Relaxed structures from a DFT study of these cases:
- bis(ethylcyclopentadienyl)ruthenium adsorbed on a full inhibitor layer of benzaldehyde (bound by benzaldehyde → C7H5O* + ½ H2; 2.5 per nm²) on bare Ru(0001)
- the reaction Ru(EtCp)2 → C14H17Ru* + H* (by C-H scission; Ru(EtCp)2 = bis(ethylcyclopentadienyl)ruthenium) at a full inhibitor layer of benzaldehyde (bound by benzaldehyde → C7H5O* + ½ H2; 2.5 per nm²) on bare Ru(0001)
- bis(ethylcyclopentadienyl)ruthenium adsorbed on a full inhibitor layer of benzaldehyde (bound by benzaldehyde → C7H5O* + ½ H2; 2.5 per nm²), less one molecule per cell, on bare Ru(0001)
- the reaction Ru(EtCp)2 → C14H17Ru* + H* (by C-H scission; Ru(EtCp)2 = bis(ethylcyclopentadienyl)ruthenium) at a full inhibitor layer of benzaldehyde (bound by benzaldehyde → C7H5O* + ½ H2; 2.5 per nm²), less one molecule per cell, on bare Ru(0001)
- the reaction [C7H5O]* + Ru(EtCp)2 → EtCp* + [C7H5O]Ru(EtCp)* (Ru(EtCp)2 = bis(ethylcyclopentadienyl)ruthenium) at a full inhibitor layer of benzaldehyde (bound by benzaldehyde → C7H5O* + ½ H2; 2.5 per nm²), less one molecule per cell, on bare Ru(0001)

They can include metastable forms and reference structures, such as a clean host or a free molecule. Learned potentials proposed many of the starting structures, and made any amorphous part.

A slab (C35H33O3Ru101), relaxed in r2SCAN+rVV10 with the first 50 atoms held:
172
Lattice="13.485 0 0 -6.7425 11.6784 0 0 0 30" pbc="T T F"
Ru 0 1.557 6
Ru 2.697 1.557 6
Ru 5.394 1.557 6
Ru 8.091 1.557 6
Ru 10.788 1.557 6
Ru -1.349 3.893 6
Ru 1.348 3.893 6
Ru 4.045 3.893 6
Ru 6.742 3.893 6
Ru 9.439 3.893 6
Ru -2.697 6.229 6
Ru 0 6.229 6
Ru 2.697 6.229 6
Ru 5.394 6.229 6
Ru 8.091 6.229 6
Ru -4.046 8.564 6
Ru -1.349 8.564 6
Ru 1.348 8.564 6
Ru 4.045 8.564 6
Ru 6.742 8.564 6
Ru -5.394 10.9 6
Ru -2.697 10.9 6
Ru 0 10.9 6
Ru 2.697 10.9 6
Ru 5.394 10.9 6
Ru 1.348 0.779 8.126
Ru 4.045 0.779 8.126
Ru 6.742 0.779 8.126
Ru 9.439 0.779 8.126
Ru 12.136 0.779 8.126
Ru 0 3.114 8.126
Ru 2.697 3.114 8.126
Ru 5.394 3.114 8.126
Ru 8.091 3.114 8.126
Ru 10.788 3.114 8.126
Ru -1.349 5.45 8.126
Ru 1.348 5.45 8.126
Ru 4.045 5.45 8.126
Ru 6.742 5.45 8.126
Ru 9.439 5.45 8.126
Ru -2.697 7.786 8.126
Ru 0 7.786 8.126
Ru 2.697 7.786 8.126
Ru 5.394 7.786 8.126
Ru 8.091 7.786 8.126
Ru -4.046 10.121 8.126
Ru -1.349 10.121 8.126
Ru 1.348 10.121 8.126
Ru 4.045 10.121 8.126
Ru 6.742 10.121 8.126
Ru 8.078 1.549 10.215
Ru 0.011 1.563 10.218
Ru 2.703 1.554 10.241
Ru 10.78 1.561 10.244
Ru -1.347 3.896 10.237
Ru 6.751 3.887 10.243
Ru 9.443 3.897 10.245
Ru -2.695 6.24 10.229
Ru 2.712 6.226 10.249
Ru 5.391 6.228 10.245
Ru 8.085 6.234 10.239
Ru -4.046 8.56 10.245
Ru 1.35 8.557 10.232
Ru 4.046 8.572 10.249
Ru 6.736 8.573 10.248
Ru 5.392 10.913 10.243
Ru 5.39 1.556 10.251
Ru 1.356 3.893 10.257
Ru 4.054 3.888 10.252
Ru 0.005 6.219 10.25
Ru -1.344 8.561 10.255
Ru -5.388 10.897 10.252
Ru -2.695 10.892 10.26
Ru -0.002 10.887 10.251
Ru 2.69 10.898 10.254
Ru 4.07 0.737 12.279
Ru 1.392 0.764 12.274
Ru 6.722 0.754 12.275
Ru 9.405 0.79 12.348
Ru 12.162 0.789 12.309
Ru 5.415 3.077 12.323
Ru 8.109 3.084 12.315
Ru 10.779 3.108 12.331
Ru -1.377 5.478 12.343
Ru 4.029 5.482 12.279
Ru 9.429 5.48 12.324
Ru -2.65 7.788 12.299
Ru -0.051 7.771 12.287
Ru 2.712 7.787 12.271
Ru 5.38 7.759 12.282
Ru -4.019 10.142 12.283
Ru -1.375 10.102 12.292
Ru 6.769 10.157 12.319
Ru 0.036 3.102 12.38
Ru 2.73 3.072 12.395
Ru 1.379 5.465 12.362
Ru 6.736 5.463 12.372
Ru 8.068 7.835 12.358
Ru 1.318 10.06 12.415
Ru 4.017 10.118 12.389
C 7.107 3.721 13.967
C -1.325 4.211 13.968
C 5.361 11.27 13.957
O 6.003 3.182 14.38
O 11.222 3.424 14.384
C 0.066 4.028 14.398
C 7.526 5.065 14.389
C 8.948 5.386 14.446
O 6.361 10.555 14.374
C 3.979 11.046 14.402
C 8.41 0.251 14.508
C 9.806 0.504 14.468
C 2.015 2.507 14.525
C 0.576 2.696 14.511
C 2.891 3.63 14.53
C 2.346 4.971 14.51
C 0.944 5.186 14.475
C 6.532 6.094 14.494
C 9.331 6.755 14.479
C 6.961 7.475 14.481
C 8.349 7.809 14.517
C 2.06 9.478 14.533
C 3.497 9.7 14.513
C 1.155 10.577 14.548
H 7.74 1.05 14.817
H 10.197 1.449 14.827
H 9.63 4.632 14.82
H 5.535 5.849 14.843
H -3.133 6.998 14.768
H 6.267 8.258 14.774
H -2.772 10.138 14.826
H 4.671 1.076 14.946
H 2.402 1.556 14.881
H -0.075 1.901 14.853
H 3.909 3.502 14.878
H 2.986 5.781 14.851
H 0.525 6.107 14.859
H 1.695 8.516 14.881
H -4.847 8.792 14.874
H 4.151 8.921 14.886
H 0.148 10.43 14.92
H -0.92 7.865 15.395
C 4.824 0.332 15.719
C -2.278 10.628 15.659
H 0.78 0.006 16.116
C -0.877 7.716 16.481
H -0.994 6.648 16.68
H 0.116 8.023 16.823
H -2.952 8.177 16.856
C -1.851 9.992 16.871
C 5.478 0.56 16.968
C 1.28 0.088 17.07
C -1.968 8.534 17.175
H 5.873 1.505 17.308
H 1.762 2.268 17.262
Ru -3.305 11.535 17.343
C 1.798 1.272 17.678
C -1.216 10.995 17.672
H -5.481 9.645 17.786
C -5.207 10.676 17.957
H -1.918 8.383 18.258
H -0.783 10.833 18.648
C 2.373 0.909 18.932
C -4.524 11.174 19.112
H 2.847 1.581 19.632
H -3.892 9.363 20.017
C -4.139 10.384 20.32
H -3.232 10.811 20.757
H 7.32 9.918 20.95
C -5.257 10.359 21.365
H -5.501 11.371 21.694
H -4.964 9.777 22.24

A slab (C35H33O3Ru101), relaxed in r2SCAN+rVV10 with the first 50 atoms held:
172
Lattice="13.485 0 0 -6.7425 11.6784 0 0 0 30" pbc="T T F"
Ru 0 1.557 6
Ru 2.697 1.557 6
Ru 5.394 1.557 6
Ru 8.091 1.557 6
Ru 10.788 1.557 6
Ru -1.349 3.893 6
Ru 1.348 3.893 6
Ru 4.045 3.893 6
Ru 6.742 3.893 6
Ru 9.439 3.893 6
Ru -2.697 6.229 6
Ru 0 6.229 6
Ru 2.697 6.229 6
Ru 5.394 6.229 6
Ru 8.091 6.229 6
Ru -4.046 8.564 6
Ru -1.349 8.564 6
Ru 1.348 8.564 6
Ru 4.045 8.564 6
Ru 6.742 8.564 6
Ru -5.394 10.9 6
Ru -2.697 10.9 6
Ru 0 10.9 6
Ru 2.697 10.9 6
Ru 5.394 10.9 6
Ru 1.348 0.779 8.126
Ru 4.045 0.779 8.126
Ru 6.742 0.779 8.126
Ru 9.439 0.779 8.126
Ru 12.136 0.779 8.126
Ru 0 3.114 8.126
Ru 2.697 3.114 8.126
Ru 5.394 3.114 8.126
Ru 8.091 3.114 8.126
Ru 10.788 3.114 8.126
Ru -1.349 5.45 8.126
Ru 1.348 5.45 8.126
Ru 4.045 5.45 8.126
Ru 6.742 5.45 8.126
Ru 9.439 5.45 8.126
Ru -2.697 7.786 8.126
Ru 0 7.786 8.126
Ru 2.697 7.786 8.126
Ru 5.394 7.786 8.126
Ru 8.091 7.786 8.126
Ru -4.046 10.121 8.126
Ru -1.349 10.121 8.126
Ru 1.348 10.121 8.126
Ru 4.045 10.121 8.126
Ru 6.742 10.121 8.126
Ru 8.078 1.549 10.215
Ru 0.01 1.563 10.218
Ru 2.703 1.554 10.241
Ru 10.78 1.561 10.245
Ru -1.348 3.896 10.236
Ru 6.752 3.888 10.242
Ru 9.442 3.896 10.244
Ru -2.695 6.24 10.229
Ru 0.005 6.22 10.25
Ru 2.711 6.226 10.249
Ru 5.391 6.229 10.245
Ru 8.084 6.234 10.24
Ru -4.046 8.561 10.243
Ru 1.349 8.558 10.232
Ru 4.045 8.573 10.249
Ru 6.735 8.574 10.246
Ru 5.392 10.912 10.243
Ru 5.389 1.556 10.251
Ru 1.356 3.893 10.257
Ru 4.055 3.889 10.251
Ru -1.345 8.561 10.253
Ru -5.389 10.897 10.252
Ru -2.695 10.893 10.261
Ru -0.001 10.887 10.252
Ru 2.69 10.898 10.255
Ru 4.07 0.737 12.28
Ru 1.391 0.764 12.273
Ru 6.719 0.754 12.277
Ru 9.406 0.792 12.348
Ru 12.162 0.788 12.31
Ru 5.415 3.078 12.323
Ru 8.109 3.085 12.316
Ru 10.779 3.107 12.33
Ru -1.376 5.477 12.342
Ru 4.029 5.482 12.278
Ru 9.433 5.478 12.321
Ru -2.65 7.789 12.297
Ru -0.051 7.771 12.287
Ru 2.711 7.788 12.271
Ru 5.379 7.761 12.281
Ru -4.018 10.142 12.283
Ru -1.376 10.104 12.292
Ru 6.769 10.155 12.32
Ru 0.038 3.103 12.378
Ru 2.73 3.074 12.395
Ru 1.38 5.467 12.364
Ru 6.737 5.465 12.372
Ru 8.067 7.833 12.357
Ru 1.317 10.06 12.419
Ru 4.017 10.118 12.391
C 7.106 3.73 13.965
C -1.323 4.208 13.966
C 5.36 11.269 13.959
O 6 3.196 14.377
O 11.226 3.419 14.383
C 0.069 4.031 14.397
C 7.534 5.071 14.389
C 8.959 5.38 14.443
O 6.359 10.554 14.378
C 3.977 11.044 14.404
C 8.407 0.248 14.511
C 9.803 0.502 14.469
C 2.032 2.527 14.524
C 0.59 2.704 14.51
C 2.898 3.657 14.526
C 2.341 4.995 14.509
C 0.938 5.197 14.476
C 6.55 6.109 14.498
C 9.354 6.745 14.469
C 6.99 7.488 14.482
C 8.382 7.808 14.505
C 2.057 9.475 14.537
C 3.495 9.698 14.516
C 1.152 10.575 14.552
H 7.738 1.047 14.821
H 10.194 1.446 14.831
H 9.633 4.622 14.822
H -3.107 6.981 14.753
H 6.305 8.275 14.784
H -4.796 8.79 14.849
H 2.428 1.581 14.883
H -0.054 1.905 14.854
H 3.917 3.538 14.874
H 2.974 5.808 14.854
H 5.553 5.874 14.854
H 0.508 6.114 14.862
H 1.694 8.514 14.888
H 4.15 8.919 14.889
H -2.787 10.252 14.857
H 0.146 10.43 14.928
H 4.769 1.141 15.101
H -1.001 7.896 15.392
C -2.302 10.684 15.727
C 4.862 0.366 15.851
H 0.787 0.088 16.119
C -1.016 7.696 16.471
H -1.175 6.624 16.613
H -3.092 8.203 16.78
H -0.031 7.952 16.873
H 7.957 9.033 16.852
C -1.939 9.981 16.919
C 1.269 0.191 17.081
C 5.495 0.511 17.122
H 1.812 2.363 17.205
C -2.113 8.517 17.154
H 5.673 9.937 17.244
Ru -3.334 11.583 17.418
H 5.932 1.418 17.509
C 1.81 1.382 17.654
C 7.686 9.402 17.843
C -1.282 10.921 17.778
H 5.818 8.29 17.877
C 6.166 9.319 17.999
C -5.29 10.796 18.012
H -2.114 8.317 18.23
H 8.179 8.747 18.568
H -0.874 10.698 18.752
C 2.336 1.053 18.939
H 5.849 9.672 18.982
C -4.631 11.339 19.159
H 2.802 1.74 19.627
H -4.361 10.784 20.045

A slab (C35H33O3Ru101), relaxed in r2SCAN+rVV10 with the first 50 atoms held:
172
Lattice="13.485 0 0 -6.7425 11.6784 0 0 0 30" pbc="T T F"
Ru 0 1.557 6
Ru 2.697 1.557 6
Ru 5.394 1.557 6
Ru 8.091 1.557 6
Ru 10.788 1.557 6
Ru -1.349 3.893 6
Ru 1.348 3.893 6
Ru 4.045 3.893 6
Ru 6.742 3.893 6
Ru 9.439 3.893 6
Ru -2.697 6.229 6
Ru 0 6.229 6
Ru 2.697 6.229 6
Ru 5.394 6.229 6
Ru 8.091 6.229 6
Ru -4.046 8.564 6
Ru -1.349 8.564 6
Ru 1.348 8.564 6
Ru 4.045 8.564 6
Ru 6.742 8.564 6
Ru -5.394 10.9 6
Ru -2.697 10.9 6
Ru 0 10.9 6
Ru 2.697 10.9 6
Ru 5.394 10.9 6
Ru 1.348 0.779 8.126
Ru 4.045 0.779 8.126
Ru 6.742 0.779 8.126
Ru 9.439 0.779 8.126
Ru 12.136 0.779 8.126
Ru 0 3.114 8.126
Ru 2.697 3.114 8.126
Ru 5.394 3.114 8.126
Ru 8.091 3.114 8.126
Ru 10.788 3.114 8.126
Ru -1.349 5.45 8.126
Ru 1.348 5.45 8.126
Ru 4.045 5.45 8.126
Ru 6.742 5.45 8.126
Ru 9.439 5.45 8.126
Ru -2.697 7.786 8.126
Ru 0 7.786 8.126
Ru 2.697 7.786 8.126
Ru 5.394 7.786 8.126
Ru 8.091 7.786 8.126
Ru -4.046 10.121 8.126
Ru -1.349 10.121 8.126
Ru 1.348 10.121 8.126
Ru 4.045 10.121 8.126
Ru 6.742 10.121 8.126
Ru 8.086 1.545 10.213
Ru 0.007 1.57 10.236
Ru 10.785 1.558 10.244
Ru -1.348 3.895 10.231
Ru 4.053 3.882 10.241
Ru 6.753 3.885 10.238
Ru 9.445 3.891 10.243
Ru -2.696 6.238 10.224
Ru 0.001 6.218 10.239
Ru 2.711 6.228 10.243
Ru 5.39 6.229 10.238
Ru 8.083 6.228 10.23
Ru -4.048 8.561 10.246
Ru -1.345 8.552 10.248
Ru 1.353 8.556 10.226
Ru 4.045 8.574 10.246
Ru 6.731 8.568 10.238
Ru 5.387 10.914 10.239
Ru 2.719 1.561 10.254
Ru 5.391 1.552 10.25
Ru 1.351 3.89 10.261
Ru -5.387 10.894 10.256
Ru -2.699 10.915 10.27
Ru -0.002 10.885 10.251
Ru 2.69 10.894 10.256
Ru 6.77 0.741 12.288
Ru 1.355 0.784 12.253
Ru 12.171 0.792 12.323
Ru 5.408 3.086 12.315
Ru 8.102 3.084 12.309
Ru 10.784 3.099 12.326
Ru -1.388 5.479 12.335
Ru 4.031 5.465 12.262
Ru 9.423 5.467 12.316
Ru -2.65 7.752 12.283
Ru -0.043 7.766 12.276
Ru 2.72 7.788 12.26
Ru 5.379 7.757 12.279
Ru 8.067 7.821 12.323
Ru -4.023 10.133 12.308
Ru -1.348 10.064 12.275
Ru 6.753 10.137 12.299
Ru 9.394 0.784 12.359
Ru 0.048 3.105 12.399
Ru 2.719 3.113 12.397
Ru 6.734 5.45 12.359
Ru 1.378 5.489 12.361
Ru 1.327 10.054 12.444
Ru 4.019 10.115 12.389
Ru 4.024 0.688 12.468
H 5.408 0.978 13.449
C 7.084 3.724 13.96
C -1.336 4.208 13.955
C 5.419 11.234 13.955
C -3.24 11.242 14.203
O 5.95 3.242 14.365
O 11.232 3.414 14.393
C 0.062 4.139 14.4
C 7.504 5.061 14.379
C 8.923 5.398 14.432
C 9.267 6.779 14.45
C 6.874 7.445 14.449
O 6.388 10.479 14.367
C 4.033 11.045 14.4
C 8.519 0.364 14.512
C 9.92 0.543 14.468
C 0.722 2.879 14.536
C 2.178 2.864 14.549
C 2.917 4.076 14.475
C 0.811 5.384 14.458
C 2.227 5.352 14.481
C 6.484 6.062 14.487
C 8.255 7.801 14.467
C 3.494 9.723 14.519
H -1.419 9.867 14.452
C 2.047 9.568 14.559
C 1.201 10.714 14.555
H -3.207 7.063 14.737
H 6.168 8.222 14.73
H 7.9 1.195 14.828
H 10.364 1.471 14.805
H 3.96 4.049 14.775
H 9.612 4.665 14.836
H 5.491 5.792 14.829
H 2.772 6.227 14.823
H 0.275 6.267 14.791
H -4.961 8.795 14.784
C -2.399 10.204 14.803
H 0.163 2.031 14.915
H 1.644 8.636 14.943
H 4.116 8.917 14.893
H 1.516 0.289 15.002
H 2.693 2.004 14.957
H 0.204 10.642 14.969
C -4.367 11.324 15.122
H 6.419 1.879 16.048
C -3.034 9.646 15.954
C -4.27 10.348 16.16
Ru 4.149 0.029 16.357
H -2.655 8.834 16.557
H 7.306 9.592 16.642
H 4.087 2.961 16.707
C 5.754 1.484 16.794
H 1.293 1.613 17.146
C 4.497 2.062 17.139
C -5.333 10.045 17.171
C 5.935 0.314 17.582
H -5.715 10.986 17.577
H 0.046 11.331 17.555
H 1.889 3.187 17.653
H -4.592 8.144 17.905
C 1.541 2.219 18.019
C 3.885 1.261 18.151
C -4.876 9.125 18.294
C 4.78 0.171 18.413
H 0.628 2.388 18.592
H -4.014 9.54 18.821
C 2.6 1.526 18.868
H 7.809 8.972 19.018
H -2.133 11.062 19.133
H 2.211 0.578 19.252
H 2.818 2.14 19.751

A slab (C35H33O3Ru101), relaxed in r2SCAN+rVV10 with the first 50 atoms held:
172
Lattice="13.485 0 0 -6.7425 11.6784 0 0 0 30" pbc="T T F"
Ru 0 1.557 6
Ru 2.697 1.557 6
Ru 5.394 1.557 6
Ru 8.091 1.557 6
Ru 10.788 1.557 6
Ru -1.349 3.893 6
Ru 1.348 3.893 6
Ru 4.045 3.893 6
Ru 6.742 3.893 6
Ru 9.439 3.893 6
Ru -2.697 6.229 6
Ru 0 6.229 6
Ru 2.697 6.229 6
Ru 5.394 6.229 6
Ru 8.091 6.229 6
Ru -4.046 8.564 6
Ru -1.349 8.564 6
Ru 1.348 8.564 6
Ru 4.045 8.564 6
Ru 6.742 8.564 6
Ru -5.394 10.9 6
Ru -2.697 10.9 6
Ru 0 10.9 6
Ru 2.697 10.9 6
Ru 5.394 10.9 6
Ru 1.348 0.779 8.126
Ru 4.045 0.779 8.126
Ru 6.742 0.779 8.126
Ru 9.439 0.779 8.126
Ru 12.136 0.779 8.126
Ru 0 3.114 8.126
Ru 2.697 3.114 8.126
Ru 5.394 3.114 8.126
Ru 8.091 3.114 8.126
Ru 10.788 3.114 8.126
Ru -1.349 5.45 8.126
Ru 1.348 5.45 8.126
Ru 4.045 5.45 8.126
Ru 6.742 5.45 8.126
Ru 9.439 5.45 8.126
Ru -2.697 7.786 8.126
Ru 0 7.786 8.126
Ru 2.697 7.786 8.126
Ru 5.394 7.786 8.126
Ru 8.091 7.786 8.126
Ru -4.046 10.121 8.126
Ru -1.349 10.121 8.126
Ru 1.348 10.121 8.126
Ru 4.045 10.121 8.126
Ru 6.742 10.121 8.126
Ru 8.086 1.545 10.213
Ru 0.007 1.571 10.235
Ru 10.784 1.558 10.243
Ru -1.348 3.895 10.231
Ru 4.054 3.881 10.242
Ru 6.753 3.884 10.239
Ru 9.445 3.891 10.243
Ru -2.696 6.239 10.225
Ru 0.001 6.218 10.239
Ru 2.711 6.228 10.242
Ru 5.391 6.23 10.238
Ru 8.083 6.228 10.229
Ru -4.048 8.562 10.245
Ru -1.344 8.552 10.249
Ru 1.352 8.556 10.226
Ru 4.045 8.574 10.246
Ru 6.731 8.568 10.237
Ru 5.387 10.914 10.239
Ru 2.718 1.562 10.253
Ru 5.391 1.553 10.251
Ru 1.35 3.89 10.26
Ru -5.386 10.894 10.255
Ru -2.699 10.914 10.269
Ru -0.002 10.884 10.25
Ru 2.69 10.894 10.255
Ru 6.774 0.74 12.288
Ru 1.355 0.784 12.252
Ru 12.171 0.793 12.322
Ru 5.408 3.088 12.317
Ru 8.102 3.084 12.311
Ru 10.784 3.099 12.326
Ru -1.387 5.479 12.336
Ru 4.032 5.465 12.262
Ru 9.425 5.47 12.314
Ru -2.65 7.751 12.283
Ru -0.043 7.766 12.277
Ru 2.72 7.788 12.26
Ru 5.38 7.758 12.279
Ru 8.065 7.82 12.32
Ru -4.023 10.133 12.308
Ru -1.349 10.065 12.278
Ru 6.754 10.137 12.298
Ru 9.393 0.783 12.359
Ru 0.049 3.105 12.398
Ru 2.718 3.114 12.397
Ru 1.379 5.49 12.359
Ru 6.735 5.451 12.359
Ru 1.327 10.053 12.444
Ru 4.02 10.116 12.387
Ru 4.021 0.689 12.462
H 5.403 1.043 13.426
C 7.087 3.733 13.961
C -1.335 4.207 13.954
C 5.424 11.234 13.954
C -3.23 11.244 14.198
O 5.95 3.256 14.365
O 11.233 3.411 14.391
C 0.062 4.137 14.4
C 7.511 5.067 14.381
C 8.931 5.4 14.434
C 6.889 7.452 14.447
H -1.402 9.878 14.447
O 6.393 10.48 14.366
C 4.038 11.045 14.4
C 8.526 0.369 14.512
C 9.927 0.545 14.467
C 0.723 2.878 14.536
C 2.179 2.863 14.55
C 2.917 4.075 14.475
C 2.227 5.35 14.479
C 0.811 5.383 14.457
C 6.494 6.071 14.487
C 9.279 6.777 14.454
C 8.272 7.803 14.463
C 3.497 9.724 14.518
C 2.049 9.572 14.559
C 1.205 10.72 14.554
H -3.194 7.059 14.739
H 6.186 8.232 14.73
H 7.909 1.201 14.829
H 10.373 1.472 14.802
H 3.96 4.049 14.774
H 9.62 4.66 14.825
H 5.502 5.804 14.832
H 2.772 6.226 14.821
H 0.275 6.266 14.788
H -4.94 8.798 14.774
C -2.385 10.208 14.797
H 0.164 2.028 14.911
H 1.644 8.641 14.943
H 4.117 8.916 14.888
H 1.526 0.287 15.003
H 2.694 2.002 14.955
H 0.209 10.65 14.969
C -4.355 11.323 15.12
C -3.018 9.646 15.949
H 6.407 1.895 16.031
C -4.256 10.345 16.157
Ru 4.159 0.028 16.351
H -2.635 8.835 16.551
H 7.331 9.563 16.644
H 4.068 2.955 16.707
C 5.751 1.494 16.784
H 1.302 1.624 17.149
C 4.491 2.061 17.137
C -5.318 10.04 17.168
H 0.063 11.347 17.532
C 5.948 0.323 17.567
H -5.718 10.982 17.556
H 1.889 3.188 17.698
H -4.549 8.165 17.94
C 1.546 2.209 18.037
C 3.891 1.25 18.15
C -4.851 9.148 18.309
C 4.798 0.167 18.404
H 0.631 2.358 18.613
H -3.998 9.588 18.829
C 2.606 1.501 18.872
H 7.834 8.996 19.034
H -2.106 11.053 19.12
H 2.218 0.545 19.239
H 2.824 2.099 19.766

A slab (C35H33O3Ru101), relaxed in r2SCAN+rVV10 with the first 50 atoms held:
172
Lattice="13.485 0 0 -6.7425 11.6784 0 0 0 30" pbc="T T F"
Ru 0 1.557 6
Ru 2.697 1.557 6
Ru 5.394 1.557 6
Ru 8.091 1.557 6
Ru 10.788 1.557 6
Ru -1.349 3.893 6
Ru 1.348 3.893 6
Ru 4.045 3.893 6
Ru 6.742 3.893 6
Ru 9.439 3.893 6
Ru -2.697 6.229 6
Ru 0 6.229 6
Ru 2.697 6.229 6
Ru 5.394 6.229 6
Ru 8.091 6.229 6
Ru -4.046 8.564 6
Ru -1.349 8.564 6
Ru 1.348 8.564 6
Ru 4.045 8.564 6
Ru 6.742 8.564 6
Ru -5.394 10.9 6
Ru -2.697 10.9 6
Ru 0 10.9 6
Ru 2.697 10.9 6
Ru 5.394 10.9 6
Ru 1.348 0.779 8.126
Ru 4.045 0.779 8.126
Ru 6.742 0.779 8.126
Ru 9.439 0.779 8.126
Ru 12.136 0.779 8.126
Ru 0 3.114 8.126
Ru 2.697 3.114 8.126
Ru 5.394 3.114 8.126
Ru 8.091 3.114 8.126
Ru 10.788 3.114 8.126
Ru -1.349 5.45 8.126
Ru 1.348 5.45 8.126
Ru 4.045 5.45 8.126
Ru 6.742 5.45 8.126
Ru 9.439 5.45 8.126
Ru -2.697 7.786 8.126
Ru 0 7.786 8.126
Ru 2.697 7.786 8.126
Ru 5.394 7.786 8.126
Ru 8.091 7.786 8.126
Ru -4.046 10.121 8.126
Ru -1.349 10.121 8.126
Ru 1.348 10.121 8.126
Ru 4.045 10.121 8.126
Ru 6.742 10.121 8.126
Ru 8.088 1.549 10.227
Ru 2.705 1.575 10.246
Ru -1.348 3.892 10.239
Ru 4.059 3.89 10.244
Ru 6.755 3.887 10.244
Ru -2.703 6.246 10.22
Ru 0.009 6.232 10.234
Ru 2.717 6.228 10.233
Ru 5.396 6.229 10.243
Ru 8.086 6.227 10.246
Ru -4.05 8.559 10.246
Ru 1.352 8.557 10.236
Ru 6.738 8.57 10.238
Ru -5.39 10.883 10.241
Ru 2.698 10.9 10.221
Ru -0.015 1.576 10.261
Ru 5.384 1.557 10.261
Ru 10.793 1.555 10.267
Ru 1.357 3.898 10.264
Ru 9.451 3.89 10.253
Ru -1.351 8.562 10.251
Ru 4.046 8.563 10.25
Ru -2.703 10.884 10.254
Ru -0.006 10.893 10.251
Ru 5.394 10.911 10.255
Ru 1.339 0.747 12.248
Ru 4.067 0.726 12.309
Ru 6.726 0.751 12.276
Ru 9.411 0.797 12.302
Ru 5.413 3.068 12.318
Ru 8.102 3.061 12.316
Ru -1.376 5.506 12.301
Ru 4.025 5.476 12.272
Ru 9.438 5.476 12.342
Ru -2.653 7.781 12.288
Ru -0.052 7.785 12.275
Ru 2.728 7.791 12.279
Ru 5.4 7.77 12.276
Ru -1.353 10.076 12.283
Ru 4.075 10.082 12.314
Ru 6.771 10.134 12.294
Ru -4.012 10.158 12.348
Ru 12.177 0.803 12.436
Ru 0.044 3.135 12.368
Ru 2.729 3.119 12.415
Ru 10.777 3.111 12.358
Ru 1.38 5.52 12.364
Ru 6.737 5.456 12.37
Ru 8.066 7.813 12.357
Ru 1.313 10.092 12.358
C -1.236 4.351 13.923
C 7.051 3.614 13.968
H 3.819 0.579 14.197
H 1.15 0.713 14.161
C -3.574 11.32 14.287
C 3.887 11.556 14.321
C 9.365 0.563 14.424
C 11.839 0.725 14.375
O 5.948 3.084 14.391
C 0.15 4.299 14.439
C 7.487 4.956 14.382
C 2.768 9.371 14.413
C 3.99 10.129 14.437
C 1.421 11.442 14.422
C -5.017 11.483 14.424
C 0.806 3.029 14.535
C 3.026 4.143 14.492
C 8.918 5.216 14.458
C 2.361 5.428 14.465
C 0.938 5.517 14.469
C 6.53 6.017 14.501
C 9.365 6.556 14.489
C 7.021 7.376 14.494
C 8.42 7.645 14.491
C 1.491 10.016 14.51
H 0.219 2.117 14.561
C 2.257 2.952 14.567
O 11.383 3.59 14.559
H 7.237 0.256 14.719
H 2.82 8.326 14.718
H 4.063 4.095 14.807
H 9.563 4.428 14.825
H 2.939 6.288 14.785
H 0.445 6.423 14.808
H -3.102 6.766 14.807
H 6.359 8.173 14.822
H -1.161 10.281 14.8
H 9.347 1.551 14.872
H 5.526 5.814 14.856
H -4.725 8.603 14.852
H 0.658 9.451 14.908
H 4.886 9.702 14.875
H 2.71 2.077 15.014
C -3.162 10.5 15.404
O 12.187 1.147 15.508
C -5.437 10.786 15.566
C -1.744 10.193 15.73
H 7.035 10.751 15.941
H -1.635 9.153 16.059
C -4.292 10.205 16.159
Ru -0.793 3.066 16.272
H 5.5 0.502 16.451
C -1.177 11.143 16.79
H -4.298 9.587 17.049
H -0.13 10.919 17.006
H 0.892 5.122 17.317
H 2.482 2.897 17.432
H -1.777 5.505 17.402
C 0.156 4.393 17.627
C -1.257 4.593 17.659
H -1.745 11.059 17.719
H 1.744 1.36 17.835
C 0.448 3.033 18.008
C 1.799 2.411 18.136
C -1.87 3.356 18.082
H 10.559 3.176 18.214
C -0.814 2.414 18.291
H 12.538 1.369 18.538
H 3.342 2.064 19.625
C 2.354 2.523 19.557
H 2.443 3.568 19.86
H 1.697 2.025 20.272
